Relaxed structures from a DFT study of Cu substituting for Al at the coincidence interface of Al-terminated θ-CuAl2(001) with Ti(0001)

They can include metastable forms and reference structures, such as a clean host or a free molecule. Learned potentials proposed many of the starting structures, and made any amorphous part.

A slab (Al60Cu30Ti60, net moment 3.7 μB), relaxed in r2SCAN with the first 33 atoms held:
150
Lattice="6.0007 6.0007 0 -12.0015 6.0007 0 0 0 32.61" pbc="T T F"
Ti -7.492 8.605 13.248
Ti 0.922 6.165 13.272
Ti -0.301 1.353 13.446
Ti -3.84 4.972 13.382
Ti 3.599 5.186 13.503
Ti -0.138 8.637 13.491
Ti -2.746 9.723 13.536
Ti -0.957 4.064 13.693
Ti -9.323 6.45 13.74
Ti -4.796 7.582 13.754
Ti 1.766 3.114 14.02
Ti -6.548 5.341 14.112
Ti -2.065 6.854 14.126
Ti -3.009 1.9 14.181
Ti -5.499 10.45 14.173
Cu -2.578 4.207 15.581
Cu 0.561 7.338 15.555
Cu -8.02 9.751 15.587
Al -4.906 3.702 15.719
Cu -11.01 6.674 15.705
Al -6.831 7.6 15.739
Al 1.985 5.353 15.826
Al -0.518 2.738 15.978
Al -9.131 5.097 15.972
Al 4.624 6.164 15.962
Al -4.099 6.186 16.127
Cu -3.94 8.69 16.074
Al -1.425 8.85 16.081
Al -0.828 5.589 16.41
Cu -6.556 5.29 16.787
Al -9.556 8.259 16.788
Al -5.887 10.033 16.922
Al -3.26 1.994 16.977
Ti 1.304 1.814 6.681
Ti -4.124 3.521 6.712
Ti -7.092 4.218 6.652
Ti 0.624 4.686 6.692
Ti -2.269 5.395 6.658
Ti 5.425 5.884 6.692
Ti 2.485 6.708 6.655
Ti -7.854 7.092 6.715
Ti -2.994 8.283 6.721
Ti -5.906 9.011 6.726
Ti -1.341 2.51 6.999
Ti -9.749 4.908 7.015
Ti 3.45 3.73 7.09
Ti -4.946 6.148 7.132
Ti -0.174 7.327 7.099
Ti -5.801 3.289 8.905
Ti 1.524 3.351 8.937
Ti -1.03 4.433 8.909
Ti 3.788 5.666 8.867
Ti -9.445 6.821 8.936
Ti -3.257 2.21 8.971
Ti -6.879 5.783 8.958
Ti -2.106 6.968 8.968
Ti -4.608 8.069 8.973
Ti -5.664 10.607 8.961
Ti -0.122 1.279 9.242
Ti 1.131 6.028 9.167
Ti -7.269 8.435 9.243
Ti -2.49 9.661 9.198
Ti -3.688 4.862 9.309
Ti 3.29 3.9 11.048
Ti -0.295 7.481 10.989
Ti -9.892 5.053 11.247
Ti -5.107 6.313 11.215
Ti -1.516 2.695 11.256
Ti -6.736 4.16 11.438
Ti 2.903 6.588 11.37
Ti -4.197 3.041 11.521
Ti 0.669 4.225 11.459
Ti -1.841 5.367 11.463
Ti 5.447 5.453 11.504
Ti -7.749 6.635 11.47
Ti -10.28 7.717 11.477
Ti -5.471 8.982 11.474
Ti -2.945 7.87 11.582
Cu 3.398 4.487 17.821
Cu -5.543 7.425 17.824
Cu 0.267 1.408 17.89
Cu -2.715 4.455 17.905
Cu 0.334 7.375 17.902
Cu -2.448 10.141 17.983
Al -9.604 6.312 18.861
Al -7.691 8.318 18.951
Al -1.66 2.41 19.134
Al -4.706 3.424 19.105
Al 1.292 3.475 19.063
Al -3.661 6.418 19.105
Al 2.393 6.408 19.147
Al -4.551 9.359 19.105
Al -6.597 5.391 19.228
Al -0.644 5.373 19.163
Al -1.683 8.232 19.22
Al -6.547 11.336 19.164
Cu 3.379 4.375 20.234
Cu 0.385 1.388 20.256
Cu -8.646 4.409 20.325
Cu -2.672 4.399 20.296
Cu -5.668 7.442 20.277
Cu 0.377 7.393 20.31
Al -9.616 8.375 21.446
Al -3.598 2.357 21.491
Al -6.599 3.445 21.512
Al -0.605 3.459 21.48
Al 1.303 5.345 21.486
Al -10.674 5.37 21.467
Al -4.713 5.375 21.483
Al -1.691 6.447 21.504
Al 4.313 6.444 21.464
Al -7.714 6.472 21.502
Al -3.603 8.347 21.523
Al -6.611 9.448 21.463
Cu 0.348 1.403 22.658
Cu -8.651 4.405 22.709
Cu -2.661 4.414 22.686
Cu 3.352 4.413 22.661
Cu -5.658 7.417 22.693
Cu 0.356 7.404 22.712
Al -1.709 2.35 23.832
Al 1.306 3.45 23.833
Al -6.6 11.352 23.833
Al -4.71 3.466 23.862
Al -6.601 5.37 23.868
Al -0.595 5.351 23.86
Al -9.603 6.465 23.852
Al -3.598 6.474 23.853
Al 2.404 6.451 23.856
Al -7.712 8.368 23.85
Al -1.695 8.359 23.886
Al -4.708 9.467 23.868
Cu 0.349 1.404 25.115
Cu -2.654 4.408 25.131
Cu 3.345 4.409 25.133
Cu -8.655 4.409 25.168
Cu -5.661 7.424 25.153
Cu 0.354 7.407 25.169
Al -3.546 2.317 26.078
Al -6.543 3.52 26.098
Al -0.584 3.468 26.079
Al 1.255 5.297 26.082
Al -4.714 5.359 26.101
Al -7.752 6.51 26.093
Al -1.732 6.474 26.105
Al 4.284 6.48 26.081
Al -9.595 8.344 26.1
Al -3.568 8.313 26.099
Al -6.582 9.51 26.093
Al -4.74 11.336 26.093

A slab (Al59Cu31Ti60, net moment 6.5 μB), relaxed in r2SCAN with the first 33 atoms held:
150
Lattice="6.0007 6.0007 0 -12.0015 6.0007 0 0 0 32.61" pbc="T T F"
Ti -7.492 8.605 13.248
Ti 0.922 6.165 13.272
Ti -0.301 1.353 13.446
Ti -3.84 4.972 13.382
Ti 3.599 5.186 13.503
Ti -0.138 8.637 13.491
Ti -2.746 9.723 13.536
Ti -0.957 4.064 13.693
Ti -9.323 6.45 13.74
Ti -4.796 7.582 13.754
Ti 1.766 3.114 14.02
Ti -6.548 5.341 14.112
Ti -2.065 6.854 14.126
Ti -3.009 1.9 14.181
Ti -5.499 10.45 14.173
Cu -2.578 4.207 15.581
Cu 0.561 7.338 15.555
Cu -8.02 9.751 15.587
Al -4.906 3.702 15.719
Cu -11.01 6.674 15.705
Al -6.831 7.6 15.739
Al 1.985 5.353 15.826
Al -0.518 2.738 15.978
Al -9.131 5.097 15.972
Al 4.624 6.164 15.962
Al -4.099 6.186 16.127
Cu -3.94 8.69 16.074
Al -1.425 8.85 16.081
Al -0.828 5.589 16.41
Cu -6.556 5.29 16.787
Al -9.556 8.259 16.788
Al -5.887 10.033 16.922
Al -3.26 1.994 16.977
Ti -2.151 5.58 6.5
Ti -7.036 4.195 6.625
Ti 2.476 6.779 6.649
Ti 1.297 1.801 6.703
Ti 0.706 4.708 6.695
Ti 5.41 5.877 6.683
Ti -7.883 7.081 6.692
Ti -3.025 8.298 6.705
Ti -5.913 8.976 6.737
Ti -3.99 3.596 6.789
Ti -1.343 2.507 7.039
Ti -9.729 4.928 7.021
Ti 3.449 3.722 7.109
Ti -0.164 7.313 7.094
Ti -4.892 6.174 7.16
Ti -5.764 3.295 8.896
Ti -1.036 4.47 8.865
Ti 3.781 5.667 8.859
Ti -6.858 5.79 8.934
Ti -5.67 10.605 8.95
Ti -3.254 2.195 9.021
Ti 1.502 3.341 8.954
Ti -9.433 6.826 8.951
Ti -2.109 6.992 8.966
Ti -4.59 8.092 8.998
Ti 1.139 6.019 9.185
Ti -2.457 9.676 9.191
Ti -0.116 1.258 9.264
Ti -3.658 4.853 9.348
Ti -7.257 8.428 9.251
Ti 3.292 3.898 11.038
Ti -0.284 7.497 10.979
Ti -1.502 2.715 11.234
Ti -9.889 5.05 11.233
Ti -5.097 6.322 11.203
Ti -6.717 4.165 11.437
Ti 2.92 6.586 11.381
Ti 0.68 4.22 11.47
Ti -1.819 5.38 11.461
Ti -7.74 6.627 11.469
Ti -10.269 7.713 11.486
Ti -5.464 8.985 11.487
Ti -6.55 11.444 11.508
Ti -4.185 3.031 11.552
Ti -2.936 7.878 11.587
Cu 3.393 4.495 17.819
Cu -5.546 7.427 17.82
Cu 0.256 1.404 17.889
Cu -2.73 4.462 17.907
Cu 0.314 7.397 17.904
Cu -2.448 10.141 17.98
Al -9.614 6.313 18.871
Al -7.697 8.328 18.956
Al -1.671 2.417 19.142
Al -4.71 3.424 19.12
Al 1.275 3.488 19.052
Al -3.668 6.426 19.113
Al 2.373 6.418 19.15
Al -4.542 9.348 19.108
Al -6.602 5.391 19.226
Al -0.662 5.389 19.171
Al -1.698 8.242 19.241
Al -6.537 11.322 19.177
Cu 3.371 4.387 20.226
Cu 0.374 1.388 20.251
Cu -8.65 4.413 20.322
Cu -2.679 4.41 20.307
Cu -5.677 7.443 20.269
Cu 0.361 7.398 20.323
Al 2.368 2.389 21.431
Al -3.614 2.372 21.511
Al -6.609 3.452 21.525
Al -0.617 3.469 21.489
Al -10.677 5.352 21.491
Al -4.722 5.382 21.488
Al 1.287 5.356 21.495
Al -7.736 6.487 21.491
Al -1.732 6.484 21.53
Al 4.299 6.457 21.466
Al -6.601 9.449 21.478
Al -3.667 8.415 21.609
Cu 0.334 1.411 22.642
Cu 3.339 4.429 22.638
Cu -8.64 4.442 22.707
Cu -2.67 4.431 22.702
Cu -5.699 7.402 22.678
Cu 0.336 7.413 22.731
Al -1.715 2.354 23.831
Al 1.295 3.457 23.804
Al -9.624 6.474 23.835
Al -3.634 6.509 23.837
Al -7.724 8.39 23.819
Cu -4.787 9.535 23.771
Al -6.553 11.299 23.791
Al -4.702 3.461 23.889
Al -6.598 5.368 23.86
Al -0.615 5.371 23.904
Al 2.393 6.459 23.852
Al -1.72 8.399 23.885
Cu 0.345 1.384 25.087
Cu 3.352 4.414 25.094
Cu -8.62 4.467 25.143
Cu -5.714 7.402 25.108
Cu -2.644 4.422 25.16
Cu 0.334 7.403 25.205
Al -3.732 8.478 25.976
Al -6.574 9.481 26.049
Al -4.74 11.276 26.024
Al -3.512 2.281 26.08
Al 2.335 2.419 26.126
Al -0.561 3.442 26.078
Al -6.53 3.548 26.104
Al 1.28 5.282 26.083
Al -4.697 5.398 26.116
Al 4.324 6.429 26.076
Al -7.82 6.592 26.069
Al -1.876 6.608 26.081

A slab (Al59Cu31Ti60, net moment 6.6 μB), relaxed in r2SCAN with the first 33 atoms held:
150
Lattice="6.0007 6.0007 0 -12.0015 6.0007 0 0 0 32.61" pbc="T T F"
Ti -7.492 8.605 13.248
Ti 0.922 6.165 13.272
Ti -0.301 1.353 13.446
Ti -3.84 4.972 13.382
Ti 3.599 5.186 13.503
Ti -0.138 8.637 13.491
Ti -2.746 9.723 13.536
Ti -0.957 4.064 13.693
Ti -9.323 6.45 13.74
Ti -4.796 7.582 13.754
Ti 1.766 3.114 14.02
Ti -6.548 5.341 14.112
Ti -2.065 6.854 14.126
Ti -3.009 1.9 14.181
Ti -5.499 10.45 14.173
Cu -2.578 4.207 15.581
Cu 0.561 7.338 15.555
Cu -8.02 9.751 15.587
Al -4.906 3.702 15.719
Cu -11.01 6.674 15.705
Al -6.831 7.6 15.739
Al 1.985 5.353 15.826
Al -0.518 2.738 15.978
Al -9.131 5.097 15.972
Al 4.624 6.164 15.962
Al -4.099 6.186 16.127
Cu -3.94 8.69 16.074
Al -1.425 8.85 16.081
Al -0.828 5.589 16.41
Cu -6.556 5.29 16.787
Al -9.556 8.259 16.788
Al -5.887 10.033 16.922
Al -3.26 1.994 16.977
Ti -2.145 5.587 6.494
Ti -7.033 4.198 6.624
Ti 2.475 6.78 6.649
Ti 1.298 1.799 6.704
Ti 0.705 4.71 6.694
Ti 5.408 5.877 6.682
Ti -7.882 7.08 6.691
Ti -3.023 8.301 6.705
Ti -5.912 8.977 6.737
Ti -3.984 3.598 6.791
Ti -1.342 2.507 7.04
Ti -9.729 4.929 7.021
Ti 3.449 3.722 7.109
Ti -0.163 7.315 7.093
Ti -4.887 6.176 7.161
Ti -5.762 3.296 8.896
Ti -1.037 4.472 8.864
Ti 3.782 5.668 8.859
Ti -6.855 5.792 8.934
Ti -5.669 10.606 8.949
Ti -3.253 2.195 9.022
Ti 1.502 3.342 8.954
Ti -9.431 6.827 8.951
Ti -2.108 6.994 8.965
Ti -4.588 8.095 8.999
Ti 1.14 6.02 9.184
Ti -2.455 9.677 9.19
Ti -0.115 1.259 9.264
Ti -3.657 4.854 9.35
Ti -7.256 8.43 9.25
Ti 3.292 3.898 11.037
Ti -0.283 7.498 10.978
Ti -1.502 2.716 11.234
Ti -9.888 5.05 11.231
Ti -5.096 6.324 11.202
Ti -6.716 4.166 11.438
Ti 2.921 6.586 11.381
Ti 0.681 4.221 11.471
Ti -1.818 5.381 11.461
Ti -7.74 6.628 11.468
Ti -10.269 7.714 11.487
Ti -5.464 8.986 11.487
Ti -6.549 11.445 11.508
Ti -4.184 3.031 11.552
Ti -2.935 7.88 11.587
Cu 3.397 4.491 17.825
Cu -5.549 7.432 17.821
Cu 0.264 1.406 17.89
Cu -2.728 4.464 17.899
Cu 0.329 7.377 17.905
Cu -2.447 10.134 17.982
Al -9.613 6.306 18.858
Al -7.701 8.322 18.962
Al -1.656 2.417 19.132
Al -4.716 3.426 19.11
Al 1.293 3.478 19.066
Al -3.671 6.425 19.102
Al -4.554 9.361 19.106
Al -6.609 5.399 19.225
Al -0.645 5.375 19.166
Al 2.389 6.415 19.161
Al -1.686 8.232 19.234
Al -6.551 11.338 19.172
Cu 3.374 4.386 20.247
Cu 0.381 1.394 20.258
Cu -8.653 4.415 20.322
Cu -2.68 4.404 20.287
Cu -5.68 7.449 20.274
Cu 0.376 7.397 20.324
Al -3.602 2.355 21.508
Al 2.38 2.388 21.456
Al -6.606 3.442 21.526
Al -0.608 3.469 21.482
Al -10.684 5.369 21.473
Al -4.733 5.378 21.478
Al 1.307 5.361 21.522
Al 4.31 6.442 21.493
Al -7.731 6.478 21.501
Al -1.696 6.46 21.509
Al -3.617 8.354 21.526
Al -6.624 9.462 21.48
Cu 0.344 1.4 22.654
Cu -8.662 4.402 22.703
Cu -2.685 4.433 22.662
Cu 3.338 4.419 22.688
Cu -5.678 7.426 22.683
Cu 0.351 7.402 22.742
Al -1.72 2.365 23.789
Al 1.288 3.448 23.822
Al -9.6 6.472 23.844
Al -3.617 6.499 23.836
Al -4.756 9.511 23.846
Al -4.709 3.445 23.877
Al -0.631 5.335 23.857
Al -6.605 5.371 23.854
Al 5.32 5.412 23.939
Al 2.367 6.429 23.948
Al -7.719 8.399 23.864
Al -1.701 8.367 23.891
Cu 0.399 1.429 25.09
Cu -2.69 4.439 25.092
Cu -5.678 7.452 25.137
Cu -8.656 4.419 25.156
Cu 3.28 4.43 25.194
Cu 0.336 7.364 25.226
Cu 4.173 6.73 25.803
Al -3.578 2.369 26.148
Al -6.536 3.525 26.102
Al 1.017 5.061 26.09
Al -4.727 5.394 26.094
Al -7.738 6.504 26.1
Al -1.787 6.482 26.112
Al -9.583 8.341 26.126
Al -3.607 8.357 26.1
Al -6.607 9.548 26.117
Al -4.74 11.355 26.103
Al -0.883 3.182 26.271

A slab (Al59Cu31Ti60, net moment 6.5 μB), relaxed in r2SCAN with the first 33 atoms held:
150
Lattice="6.0007 6.0007 0 -12.0015 6.0007 0 0 0 32.61" pbc="T T F"
Ti -7.492 8.605 13.248
Ti 0.922 6.165 13.272
Ti -0.301 1.353 13.446
Ti -3.84 4.972 13.382
Ti 3.599 5.186 13.503
Ti -0.138 8.637 13.491
Ti -2.746 9.723 13.536
Ti -0.957 4.064 13.693
Ti -9.323 6.45 13.74
Ti -4.796 7.582 13.754
Ti 1.766 3.114 14.02
Ti -6.548 5.341 14.112
Ti -2.065 6.854 14.126
Ti -3.009 1.9 14.181
Ti -5.499 10.45 14.173
Cu -2.578 4.207 15.581
Cu 0.561 7.338 15.555
Cu -8.02 9.751 15.587
Al -4.906 3.702 15.719
Cu -11.01 6.674 15.705
Al -6.831 7.6 15.739
Al 1.985 5.353 15.826
Al -0.518 2.738 15.978
Al -9.131 5.097 15.972
Al 4.624 6.164 15.962
Al -4.099 6.186 16.127
Cu -3.94 8.69 16.074
Al -1.425 8.85 16.081
Al -0.828 5.589 16.41
Cu -6.556 5.29 16.787
Al -9.556 8.259 16.788
Al -5.887 10.033 16.922
Al -3.26 1.994 16.977
Ti -2.152 5.578 6.501
Ti -7.037 4.195 6.625
Ti 2.476 6.779 6.649
Ti 1.297 1.802 6.702
Ti 0.706 4.709 6.695
Ti 5.411 5.877 6.683
Ti -7.883 7.081 6.692
Ti -3.025 8.298 6.705
Ti -5.913 8.977 6.737
Ti -3.991 3.595 6.789
Ti -1.343 2.506 7.038
Ti -9.73 4.928 7.021
Ti 3.449 3.722 7.109
Ti -0.164 7.313 7.094
Ti -4.893 6.174 7.16
Ti -5.764 3.295 8.896
Ti -1.036 4.47 8.865
Ti 3.781 5.667 8.859
Ti -6.858 5.79 8.934
Ti -3.253 2.195 9.021
Ti 1.502 3.341 8.954
Ti -9.433 6.826 8.95
Ti -2.109 6.992 8.965
Ti -4.59 8.092 8.998
Ti -5.67 10.605 8.951
Ti 1.139 6.019 9.185
Ti -2.458 9.675 9.192
Ti -0.116 1.258 9.264
Ti -3.658 4.854 9.348
Ti -7.258 8.428 9.251
Ti 3.292 3.898 11.038
Ti -0.285 7.497 10.979
Ti -1.502 2.714 11.235
Ti -9.889 5.05 11.233
Ti -5.097 6.323 11.203
Ti -6.717 4.165 11.437
Ti 2.92 6.586 11.38
Ti 0.68 4.221 11.47
Ti -1.819 5.38 11.461
Ti -7.741 6.627 11.468
Ti -10.269 7.713 11.486
Ti -5.464 8.985 11.486
Ti -6.55 11.444 11.509
Ti -4.186 3.031 11.551
Ti -2.936 7.878 11.587
Cu 3.395 4.489 17.823
Cu -5.542 7.425 17.824
Cu 0.263 1.408 17.892
Cu -2.721 4.461 17.902
Cu 0.332 7.374 17.9
Cu -2.448 10.137 17.98
Al -9.612 6.312 18.862
Al -7.696 8.319 18.957
Al -1.663 2.413 19.14
Al -4.688 3.404 19.117
Al 1.294 3.47 19.068
Al -3.668 6.413 19.116
Al -4.556 9.365 19.104
Al -6.587 5.376 19.233
Al -0.641 5.367 19.159
Al 2.393 6.413 19.156
Al -1.675 8.241 19.232
Al -6.553 11.339 19.17
Cu 3.378 4.382 20.243
Cu 0.375 1.388 20.265
Cu -8.644 4.414 20.318
Cu -2.668 4.398 20.294
Cu -5.675 7.439 20.272
Cu 0.379 7.386 20.308
Al 2.377 2.381 21.46
Al -6.58 3.438 21.538
Al -0.607 3.459 21.486
Al 1.304 5.345 21.492
Al -10.679 5.373 21.472
Al -4.706 5.358 21.508
Al -7.72 6.476 21.502
Al -1.7 6.455 21.499
Al 4.278 6.477 21.484
Al -3.611 8.354 21.515
Al -6.615 9.452 21.469
Al -3.651 2.41 21.575
Cu 0.335 1.405 22.67
Cu -8.659 4.415 22.69
Cu -2.643 4.445 22.682
Cu 3.35 4.422 22.674
Cu -5.669 7.42 22.678
Cu 0.326 7.383 22.706
Al -1.735 2.377 23.819
Al 1.317 3.438 23.848
Cu -4.786 3.54 23.762
Al -6.555 5.321 23.833
Al -9.61 6.471 23.848
Al -3.617 6.481 23.843
Al 2.375 6.47 23.845
Al -4.717 9.474 23.837
Al -0.587 5.339 23.856
Al -7.714 8.373 23.852
Al -1.7 8.376 23.862
Al -6.617 11.369 23.875
Cu 0.335 1.391 25.14
Cu -8.636 4.413 25.132
Cu -2.623 4.459 25.101
Cu -5.662 7.403 25.128
Cu 0.307 7.364 25.134
Cu 3.362 4.424 25.162
Al -3.704 2.472 25.953
Al -6.519 3.48 26.05
Al -4.712 5.299 26.042
Al 4.148 6.616 26.048
Al -0.594 3.461 26.086
Al 1.258 5.289 26.086
Al -7.724 6.48 26.081
Al -1.804 6.548 26.083
Al -9.575 8.323 26.103
Al -3.634 8.389 26.125
Al -6.551 9.486 26.096
Al -4.707 11.317 26.095

A slab (Al59Cu31Ti60, net moment 6.6 μB), relaxed in r2SCAN with the first 33 atoms held:
150
Lattice="6.0007 6.0007 0 -12.0015 6.0007 0 0 0 32.61" pbc="T T F"
Ti -7.492 8.605 13.248
Ti 0.922 6.165 13.272
Ti -0.301 1.353 13.446
Ti -3.84 4.972 13.382
Ti 3.599 5.186 13.503
Ti -0.138 8.637 13.491
Ti -2.746 9.723 13.536
Ti -0.957 4.064 13.693
Ti -9.323 6.45 13.74
Ti -4.796 7.582 13.754
Ti 1.766 3.114 14.02
Ti -6.548 5.341 14.112
Ti -2.065 6.854 14.126
Ti -3.009 1.9 14.181
Ti -5.499 10.45 14.173
Cu -2.578 4.207 15.581
Cu 0.561 7.338 15.555
Cu -8.02 9.751 15.587
Al -4.906 3.702 15.719
Cu -11.01 6.674 15.705
Al -6.831 7.6 15.739
Al 1.985 5.353 15.826
Al -0.518 2.738 15.978
Al -9.131 5.097 15.972
Al 4.624 6.164 15.962
Al -4.099 6.186 16.127
Cu -3.94 8.69 16.074
Al -1.425 8.85 16.081
Al -0.828 5.589 16.41
Cu -6.556 5.29 16.787
Al -9.556 8.259 16.788
Al -5.887 10.033 16.922
Al -3.26 1.994 16.977
Ti -2.144 5.584 6.494
Ti -7.031 4.197 6.626
Ti 2.478 6.782 6.649
Ti 1.299 1.803 6.701
Ti 0.709 4.712 6.696
Ti 5.414 5.877 6.687
Ti -7.883 7.081 6.692
Ti -3.022 8.303 6.706
Ti -5.912 8.981 6.738
Ti -3.985 3.599 6.793
Ti -1.34 2.506 7.037
Ti -9.727 4.929 7.021
Ti 3.449 3.721 7.105
Ti -0.162 7.315 7.094
Ti -4.887 6.175 7.16
Ti -5.761 3.295 8.897
Ti -1.037 4.471 8.863
Ti 3.782 5.664 8.858
Ti -6.855 5.791 8.934
Ti -3.251 2.194 9.022
Ti 1.503 3.341 8.953
Ti -9.433 6.827 8.951
Ti -2.108 6.992 8.964
Ti -4.588 8.093 8.999
Ti -5.667 10.605 8.953
Ti 1.14 6.02 9.185
Ti -7.257 8.429 9.249
Ti -2.455 9.677 9.192
Ti -0.116 1.258 9.266
Ti -3.657 4.854 9.352
Ti 3.293 3.897 11.038
Ti -0.284 7.497 10.979
Ti -1.502 2.716 11.236
Ti -9.889 5.05 11.232
Ti -5.097 6.323 11.204
Ti -6.715 4.165 11.437
Ti 2.922 6.586 11.38
Ti 0.681 4.22 11.47
Ti -1.817 5.381 11.462
Ti -7.741 6.627 11.467
Ti -10.269 7.713 11.487
Ti -5.463 8.985 11.487
Ti -6.55 11.443 11.51
Ti -4.184 3.03 11.553
Ti -2.936 7.878 11.588
Cu 3.399 4.493 17.816
Cu -5.537 7.427 17.82
Cu 0.267 1.41 17.895
Cu -2.719 4.456 17.909
Cu 0.321 7.395 17.9
Cu -2.451 10.142 17.981
Al -9.607 6.32 18.874
Al -7.687 8.319 18.943
Al -1.661 2.413 19.146
Al -4.71 3.432 19.114
Al 1.285 3.477 19.063
Al -3.666 6.415 19.112
Al 2.382 6.411 19.145
Al -4.551 9.362 19.104
Al -6.608 5.4 19.227
Al -0.651 5.379 19.164
Al -1.689 8.239 19.229
Al -6.544 11.341 19.169
Cu 3.376 4.377 20.221
Cu 0.374 1.395 20.271
Cu -8.652 4.412 20.324
Cu -2.675 4.399 20.311
Cu -5.67 7.446 20.272
Cu 0.373 7.398 20.308
Al -9.625 8.372 21.445
Al -3.61 2.374 21.519
Al -6.603 3.459 21.519
Al -0.621 3.453 21.519
Al 1.294 5.345 21.484
Al -10.678 5.386 21.48
Al -4.712 5.372 21.497
Al -1.701 6.45 21.514
Al -7.717 6.478 21.501
Al 4.303 6.46 21.48
Al -3.605 8.356 21.528
Al -6.6 9.457 21.454
Cu 3.359 4.408 22.626
Cu 0.339 1.416 22.691
Cu -8.66 4.425 22.708
Cu -2.656 4.422 22.717
Cu -5.655 7.418 22.68
Cu 0.343 7.426 22.703
Al 1.326 3.476 23.821
Al -6.577 5.349 23.849
Al -0.581 5.375 23.85
Al 2.401 6.456 23.797
Al -7.716 8.356 23.817
Al -1.691 2.385 23.935
Al 5.375 5.39 23.85
Al -9.622 6.471 23.869
Al -3.606 6.462 23.863
Al -1.718 8.374 23.88
Al -4.73 9.484 23.854
Al -4.648 3.429 23.964
Cu 3.357 4.399 25.076
Cu -5.661 7.41 25.132
Cu 0.277 7.413 25.136
Cu 0.344 1.457 25.185
Cu -8.678 4.419 25.165
Cu -2.595 4.401 25.191
Cu -3.483 2.095 25.816
Al -6.56 3.532 26.108
Al -0.322 3.736 26.076
Al -4.694 5.346 26.124
Al -7.737 6.499 26.087
Al -1.758 6.488 26.134
Al 4.267 6.452 26.138
Al -3.599 8.331 26.105
Al -9.56 8.368 26.107
Al -6.617 9.467 26.091
Al -4.795 11.319 26.091
Al 1.553 5.638 26.273

A slab (Al59Cu31Ti60, net moment 6.5 μB), relaxed in r2SCAN with the first 33 atoms held:
150
Lattice="6.0007 6.0007 0 -12.0015 6.0007 0 0 0 32.61" pbc="T T F"
Ti -7.492 8.605 13.248
Ti 0.922 6.165 13.272
Ti -0.301 1.353 13.446
Ti -3.84 4.972 13.382
Ti 3.599 5.186 13.503
Ti -0.138 8.637 13.491
Ti -2.746 9.723 13.536
Ti -0.957 4.064 13.693
Ti -9.323 6.45 13.74
Ti -4.796 7.582 13.754
Ti 1.766 3.114 14.02
Ti -6.548 5.341 14.112
Ti -2.065 6.854 14.126
Ti -3.009 1.9 14.181
Ti -5.499 10.45 14.173
Cu -2.578 4.207 15.581
Cu 0.561 7.338 15.555
Cu -8.02 9.751 15.587
Al -4.906 3.702 15.719
Cu -11.01 6.674 15.705
Al -6.831 7.6 15.739
Al 1.985 5.353 15.826
Al -0.518 2.738 15.978
Al -9.131 5.097 15.972
Al 4.624 6.164 15.962
Al -4.099 6.186 16.127
Cu -3.94 8.69 16.074
Al -1.425 8.85 16.081
Al -0.828 5.589 16.41
Cu -6.556 5.29 16.787
Al -9.556 8.259 16.788
Al -5.887 10.033 16.922
Al -3.26 1.994 16.977
Ti -2.15 5.581 6.499
Ti -7.036 4.196 6.625
Ti 2.476 6.78 6.649
Ti 1.298 1.801 6.703
Ti 0.707 4.709 6.695
Ti 5.41 5.877 6.683
Ti -7.883 7.081 6.691
Ti -3.025 8.299 6.705
Ti -5.913 8.976 6.738
Ti -3.989 3.596 6.789
Ti -1.342 2.507 7.039
Ti -9.73 4.928 7.022
Ti 3.449 3.722 7.109
Ti -0.163 7.314 7.094
Ti -4.891 6.175 7.16
Ti -5.763 3.295 8.896
Ti -1.036 4.471 8.865
Ti 3.782 5.667 8.859
Ti -6.857 5.791 8.934
Ti -3.253 2.195 9.021
Ti 1.502 3.342 8.954
Ti -9.433 6.827 8.951
Ti -2.108 6.993 8.965
Ti -4.589 8.092 8.999
Ti -5.67 10.605 8.95
Ti 1.14 6.02 9.185
Ti -2.457 9.676 9.191
Ti -0.115 1.258 9.264
Ti -3.657 4.854 9.348
Ti -7.257 8.428 9.251
Ti 3.293 3.899 11.038
Ti -0.284 7.497 10.979
Ti -1.501 2.715 11.234
Ti -9.888 5.05 11.232
Ti -5.097 6.323 11.202
Ti -6.716 4.165 11.437
Ti 2.921 6.587 11.381
Ti 0.681 4.221 11.47
Ti -1.819 5.38 11.461
Ti -7.74 6.627 11.469
Ti -10.269 7.713 11.487
Ti -5.464 8.985 11.487
Ti -6.549 11.444 11.509
Ti -4.185 3.032 11.551
Ti -2.936 7.879 11.587
Cu 3.402 4.483 17.831
Cu -5.542 7.425 17.82
Cu 0.268 1.404 17.899
Cu -2.712 4.452 17.9
Cu 0.345 7.362 17.9
Cu -2.446 10.137 17.979
Al -9.612 6.306 18.86
Al -7.694 8.316 18.958
Al -1.651 2.402 19.14
Al -4.699 3.414 19.103
Al 1.307 3.46 19.082
Al -3.661 6.415 19.101
Al -4.552 9.362 19.1
Al -6.599 5.389 19.226
Al -0.631 5.359 19.159
Al 2.403 6.402 19.156
Al -1.674 8.229 19.212
Al -6.548 11.338 19.179
Cu 0.389 1.387 20.281
Cu -8.65 4.411 20.318
Cu -2.665 4.394 20.284
Cu 3.383 4.373 20.26
Cu -5.671 7.446 20.265
Cu 0.383 7.385 20.305
Al -3.586 2.344 21.484
Al 2.378 2.385 21.495
Al -6.608 3.434 21.515
Al -0.593 3.453 21.496
Al 1.312 5.34 21.508
Al -10.674 5.371 21.488
Al -4.713 5.372 21.48
Al 4.324 6.434 21.506
Al -7.727 6.483 21.493
Al -1.691 6.45 21.499
Al -3.598 8.347 21.519
Al -6.612 9.454 21.483
Cu 0.352 1.399 22.703
Cu -8.652 4.402 22.694
Cu -2.657 4.416 22.659
Cu 3.352 4.415 22.706
Cu -5.656 7.418 22.668
Cu 0.353 7.401 22.697
Al -1.722 2.362 23.836
Al -4.714 3.468 23.813
Al -0.588 5.348 23.84
Al -6.599 5.368 23.822
Al -3.586 6.487 23.827
Al -4.713 9.478 23.846
Al 1.327 3.427 23.91
Al 5.375 5.374 23.917
Al -9.595 6.45 23.866
Al 2.386 6.46 23.866
Al -7.697 8.356 23.859
Al -1.651 8.403 23.954
Cu -8.665 4.401 25.139
Cu -2.65 4.428 25.08
Cu -5.64 7.43 25.107
Cu 0.344 7.393 25.143
Cu 0.346 1.401 25.197
Cu 3.343 4.41 25.217
Cu -6.356 3.708 25.83
Al -0.629 3.482 26.106
Al 1.216 5.314 26.109
Al -4.66 5.411 26.141
Al -1.729 6.465 26.11
Al 4.099 6.664 26.068
Al -9.42 8.173 26.091
Al -3.571 8.319 26.103
Al -6.564 9.472 26.123
Al -4.714 11.299 26.124
Al -3.783 2.541 26.208
Al -7.54 6.287 26.216
